Relaxed point defects in Al8P2S9 (C2)

Each is one defect in a periodic cell, named by the atoms that it adds and removes. Nearby atoms may have rearranged, and its site needn't be the most stable one. Unless it was free, the lattice is the bulk crystal's, which may come from another functional.

Al in place of one S atom (Al25P6S26, charge +4, atomic moments summing to 0.3 μB), relaxed in r2SCAN:
57
Lattice="-5.8888 8.0551 0.0362 -5.8888 -8.0551 0.0362 -3.6145 0 13.12" pbc="T T T"
S -3.629 0.002 1.21
S -9.591 2.721 1.217
S -9.789 -2.398 1.267
Al -5.465 4.002 1.706
Al -5.362 -1.216 1.776
Al -5.261 -6.371 2.205
S -7.27 -5.414 2.495
S -7.219 0.006 2.454
S -7.23 5.312 2.46
Al -3.141 1.169 2.979
Al -8.993 3.947 2.963
Al -8.922 -1.338 3.068
P -4.878 -2.685 3.604
P -4.841 2.699 3.586
P -10.771 -0.029 3.733
Al -6.657 -4.044 4.24
Al -6.635 1.34 4.208
Al -6.71 6.631 4.218
S -8.374 2.685 4.845
S -8.366 -2.676 4.863
S -2.486 -0.041 4.87
Al -10.159 -3.988 5.419
Al -4.293 -1.325 5.43
Al -10.137 1.403 5.498
S -6.001 0.084 6.026
S -6.02 5.406 6.037
S -6.009 -5.311 6.056
S -9.451 -5.314 7.132
S -9.464 0.046 7.193
S -9.523 5.434 7.253
Al -5.366 -4.012 7.844
Al -11.235 -1.278 7.781
Al -5.319 1.425 7.786
S -7.201 2.678 8.209
S -7.137 -2.684 8.352
S -13.045 -0.002 8.366
Al -8.853 -4.078 8.983
Al -8.863 1.329 9.004
Al -8.866 6.732 9.044
P -10.593 -2.623 9.564
P -4.764 0.055 9.604
P -10.673 2.637 9.671
Al -6.51 3.947 9.967
Al -6.472 -1.455 10.23
Al -12.45 1.177 10.26
S -8.151 0.058 10.748
S -8.247 5.286 10.709
Al -10.352 -5.981 10.786
S -8.193 -5.34 10.797
Al -9.937 -1.151 11.337
Al -10.195 4.081 11.537
S -5.907 -2.559 12.005
S -11.868 -0.21 11.984
S -6.09 3.065 12.016
Al -11.994 -2.638 12.652
S -9.715 -2.527 13.127
S -9.516 2.739 13.127

Al in place of one S atom (Al25P6S26, charge -4, atomic moments summing to 0.3 μB), loosely relaxed in r2SCAN:
57
Lattice="-5.8888 8.0551 0.0362 -5.8888 -8.0551 0.0362 -3.6145 0 13.12" pbc="T T T"
S -5.957 -2.627 0.097
S -3.775 0.004 1.235
S -9.161 2.7 1.266
Al -5.312 -6.299 1.521
S -9.245 -2.926 1.485
Al -5.352 -1.362 1.803
Al -5.308 4.067 1.8
Al -7.405 -4.884 1.851
S -7.101 5.367 2.517
S -7.203 -0.158 2.623
Al -3.031 1.393 2.784
Al -8.913 3.979 2.983
Al -8.981 -1.504 3.195
P -10.742 0.08 3.463
P -4.765 -2.689 3.684
P -4.901 2.672 3.68
Al -6.633 -4.144 4.064
Al -6.658 1.311 4.241
Al -6.524 6.751 4.226
S -2.377 0.066 4.767
S -8.339 2.714 4.89
S -8.334 -2.692 5.074
Al -4.096 -1.257 5.336
Al -10.183 1.436 5.264
Al -10.193 -3.92 5.453
S -5.89 0.043 6.03
S -5.972 -5.3 6.073
S -5.917 5.584 6.108
S -9.335 0.073 6.883
S -9.533 -5.315 7.18
S -9.479 5.413 7.16
Al -5.317 -4 7.793
Al -5.364 1.366 7.819
Al -11.041 -0.959 8.122
S -13.154 -0.045 8.249
S -7.127 -2.728 8.364
S -7.203 2.497 8.391
Al -8.832 -4.135 9.039
Al -9.333 0.948 9.018
Al -8.852 6.635 8.994
P -10.612 -2.761 9.605
P -4.73 -0.038 9.569
P -10.57 2.82 9.643
Al -12.016 0.99 10.01
Al -6.473 3.803 10.126
Al -6.476 -1.463 10.234
S -8.136 -5.572 10.577
S -8.249 -0.145 10.713
S -8.178 5.287 10.674
Al -9.98 -6.673 11.45
Al -10.111 -1.347 11.488
Al -10.071 4.173 11.517
S -5.857 2.656 11.892
S -5.899 -2.61 11.98
S -11.769 0.015 11.956
S -15.139 0.141 13.11
S -9.379 2.88 13.138

Al in place of one P atom (Al25P5S27, charge -2), relaxed in r2SCAN:
57
Lattice="-5.8888 8.0551 0.0362 -5.8888 -8.0551 0.0362 -3.6145 0 13.12" pbc="T T T"
S -9.521 2.899 1.112
S -9.362 -2.787 1.24
S -3.49 -0.027 1.268
Al -11.133 1.457 1.629
Al -5.216 -1.309 1.709
Al -5.258 4.109 1.705
S -7.204 -5.427 2.473
S -7.055 -0.14 2.469
S -7.163 5.197 2.529
Al -8.908 -1.51 2.975
Al -3 1.203 2.987
Al -8.922 3.839 2.958
Al -10.698 0.017 3.549
P -4.803 -2.77 3.602
P -4.789 2.647 3.587
Al -6.607 1.292 4.126
Al -6.581 -4.166 4.204
Al -6.607 6.648 4.194
S -8.244 -2.803 4.917
S -2.509 -0.08 4.9
S -8.23 2.685 4.886
Al -10.099 -4.003 5.384
Al -4.286 -1.351 5.359
Al -10.062 1.336 5.433
S -6.016 0.042 6.005
S -5.911 -5.3 6.11
S -5.957 5.346 6.098
S -9.481 -5.323 7.181
S -9.489 5.439 7.199
S -9.42 0.07 7.301
Al -5.342 1.366 7.732
Al -5.318 -3.984 7.818
Al -11.161 -1.318 7.793
S -7.109 -2.675 8.347
S -12.976 -0.025 8.342
S -7.124 2.663 8.323
Al -8.832 -4.038 8.988
Al -8.824 6.711 9
Al -8.82 1.319 9.096
P -4.733 0.029 9.518
P -10.587 -2.648 9.616
P -10.601 2.719 9.65
Al -6.478 -1.407 10.227
Al -12.359 1.25 10.231
Al -6.475 3.971 10.176
S -8.247 -5.42 10.641
S -8.259 5.325 10.672
S -8.223 -0.03 10.789
Al -4.24 1.466 11.388
Al -10.102 -1.238 11.528
Al -10.11 4.129 11.54
S -5.914 -2.602 11.929
S -11.833 0.047 11.945
S -5.943 2.759 11.875
S -9.48 -7.883 13.008
S -9.479 -2.557 13.137
S -9.493 2.811 13.153

Al in place of one P atom (Al25P5S27, charge -1, atomic moments summing to 0.4 μB), relaxed in r2SCAN:
57
Lattice="-5.8888 8.0551 0.0362 -5.8888 -8.0551 0.0362 -3.6145 0 13.12" pbc="T T T"
S -9.425 2.845 1.149
S -9.343 -2.855 1.186
S -3.478 -0.021 1.257
Al -11.08 1.484 1.524
Al -5.213 -1.293 1.691
Al -5.259 4.07 1.69
S -7.056 -0.105 2.449
S -7.153 5.208 2.505
S -7.083 -5.566 2.576
Al -8.905 -1.477 2.812
Al -3.011 1.17 3
Al -8.906 3.869 2.989
P -4.805 -2.75 3.59
Al -10.715 0.017 3.615
P -4.776 2.641 3.589
Al -6.603 1.299 4.14
Al -6.591 -4.108 4.208
Al -6.658 6.619 4.205
S -8.298 -2.74 4.823
S -2.517 -0.092 4.913
S -8.219 2.717 4.908
Al -10.097 -4 5.384
Al -4.297 -1.36 5.379
Al -10.094 1.456 5.466
S -6.017 0.045 6.009
S -5.957 -5.243 6.12
S -5.952 5.361 6.083
S -9.474 -5.314 7.176
S -9.491 5.432 7.206
S -9.452 0.097 7.253
Al -5.335 1.371 7.744
Al -11.174 -1.31 7.803
Al -5.33 -3.961 7.85
S -12.986 -0.022 8.345
S -7.12 2.662 8.329
S -7.129 -2.663 8.351
Al -8.836 -4.041 9.003
Al -8.818 6.7 9.014
Al -8.827 1.323 9.076
P -4.729 0.019 9.526
P -10.594 -2.651 9.616
P -10.608 2.715 9.65
Al -6.487 -1.406 10.233
Al -12.36 1.243 10.238
Al -6.471 3.957 10.195
S -8.25 -5.431 10.66
S -8.259 5.309 10.684
S -8.242 -0.034 10.766
Al -4.236 1.446 11.394
Al -10.108 -1.246 11.526
Al -10.113 4.121 11.54
S -5.914 -2.603 11.935
S -5.931 2.737 11.893
S -11.84 0.036 11.954
S -9.476 -7.927 13.035
S -9.478 -2.563 13.145
S -9.505 2.783 13.148
